Relaxed surfaces of ZnCd3Se4 (P-43m)

Miller indices refer to the conventional cell with roughly a = 6.0 Å. A slab's termination, or an adsorbate's site, needn't be the most stable one. Unless it was free, the lattice is the bulk crystal's, which may come from another functional.

A (110) slab (9 Cd, 12 Se and 3 Zn atoms), relaxed in r2SCAN+rVV10 with the first 8 atoms held:
24
Lattice="5.9839 0 0 0 8.4626 0 0 0 25.0626" pbc="T T F"
Cd 0 0 11.421
Se 4.562 2.22 11.421
Zn 0 4.231 11.421
Se 4.562 6.243 11.421
Se 1.422 4.231 13.433
Cd 2.992 2.116 13.537
Cd 2.992 6.347 13.537
Se 1.422 0 13.641
Se 4.486 1.993 6.993
Se 4.486 6.469 6.993
Zn 5.59 0 7.72
Cd 5.596 4.231 7.668
Se 1.47 0 9.235
Cd 3.069 2.118 9.203
Cd 3.069 6.344 9.203
Se 1.487 4.231 9.46
Se 4.602 2.021 15.629
Se 4.602 6.441 15.629
Zn 0.042 0 15.713
Cd 0.088 4.231 15.753
Cd 2.601 2.077 17.264
Cd 2.601 6.386 17.264
Se 1.199 0 17.842
Se 1.42 4.231 18.013

A (100) slab (9 Cd, 12 Se and 3 Zn atoms), relaxed in r2SCAN+rVV10:
24
Lattice="5.9839 0 0 0 5.9839 0 0 0 32.3318" pbc="T T F"
Cd 2.992 0 8.512
Se 4.813 1.625 8.688
Se 1.171 4.359 8.688
Cd 2.992 2.992 10.13
Zn 0 0 10.172
Se 1.465 1.396 11.604
Se 4.519 4.588 11.604
Cd 0 2.992 13.11
Cd 2.992 0 13.238
Se 4.589 1.445 14.744
Se 1.395 4.539 14.744
Zn 0 0 16.166
Cd 2.992 2.992 16.166
Se 1.445 1.395 17.588
Se 4.539 4.589 17.588
Cd 0 2.992 19.093
Cd 2.992 0 19.222
Se 4.588 1.465 20.728
Se 1.396 4.519 20.728
Zn 0 0 22.159
Cd 2.992 2.992 22.202
Se 1.625 1.171 23.644
Se 4.359 4.813 23.644
Cd 0 2.992 23.819

A (210) slab (12 Cd, 16 Se and 4 Zn atoms), relaxed in r2SCAN+rVV10 with the first 14 atoms held:
32
Lattice="5.9839 0 0 0 13.3805 0 0 0 26.4224" pbc="T T F"
Cd 2.992 4.014 11.204
Zn 0 10.704 11.204
Se 4.562 12.612 11.84
Se 1.422 5.988 11.972
Cd 0 1.338 12.542
Cd 2.992 8.028 12.542
Se 1.422 10.068 13.112
Se 4.562 3.444 13.244
Zn 0 5.352 13.88
Cd 2.992 12.042 13.88
Se 4.562 7.26 14.516
Se 1.422 0.636 14.648
Cd 2.992 2.676 15.218
Cd 0 9.366 15.218
Se 4.26 1.017 7.822
Cd 5.892 12.663 8.429
Se 4.33 4.76 9.035
Zn 5.424 2.688 9.128
Se 1.553 11.063 9.287
Cd 2.899 13.257 9.868
Cd 5.508 6.67 10.33
Se 1.378 2.03 10.409
Se 4.402 8.96 10.481
Se 1.212 4.542 15.854
Cd 2.527 6.711 16.033
Se 4.528 11.496 15.956
Zn 5.905 0.12 16.56
Se 4.745 2.177 17.2
Cd 2.452 10.765 17.347
Se 1.281 8.527 17.386
Cd 2.923 0.777 18.044
Se 1.081 12.629 18.59

A (310) slab (18 Cd, 24 Se and 6 Zn atoms), relaxed in r2SCAN+rVV10 with the first 24 atoms held:
48
Lattice="5.9839 0 0 0 18.9228 0 0 0 28.5721" pbc="T T F"
Cd 2.992 2.838 11.921
Cd 2.992 12.3 11.921
Se 4.562 16.937 11.874
Se 4.562 7.662 11.967
Se 1.422 14.239 12.773
Cd 0 0 12.867
Zn 0 9.461 12.867
Se 1.422 4.684 12.96
Cd 2.992 6.623 13.813
Se 4.562 11.26 13.766
Cd 2.992 16.084 13.813
Se 4.562 1.986 13.86
Se 1.422 8.562 14.666
Zn 0 3.785 14.759
Cd 0 13.246 14.759
Se 1.422 17.93 14.852
Cd 2.992 0.946 15.705
Se 4.562 5.583 15.659
Cd 2.992 10.408 15.705
Se 4.562 15.232 15.752
Se 1.422 2.885 16.558
Cd 0 7.569 16.651
Se 1.422 12.253 16.745
Zn 0 17.031 16.651
Se 4.245 0.261 8.113
Cd 5.876 17.394 8.501
Se 1.546 15.708 9.142
Zn 5.411 1.737 9.639
Se 4.302 3.794 9.808
Se 4.338 13.519 9.932
Cd 2.88 17.823 10.023
Cd 5.978 11.737 10.333
Se 1.375 0.965 10.835
Zn 5.943 15.076 10.969
Se 1.646 10.114 11.108
Cd 5.559 5.429 11.335
Cd 2.594 5.019 17.204
Se 4.828 0.127 17.514
Cd 2.937 14.267 17.602
Se 4.526 9.597 17.7
Cd 2.995 17.605 18.237
Zn 5.882 11.511 18.556
Se 1.17 16.001 18.589
Se 1.249 6.534 18.765
Cd 2.432 8.754 18.993
Se 4.728 13.479 19.465
Cd 2.896 12.001 20.13
Se 1.055 10.423 20.486
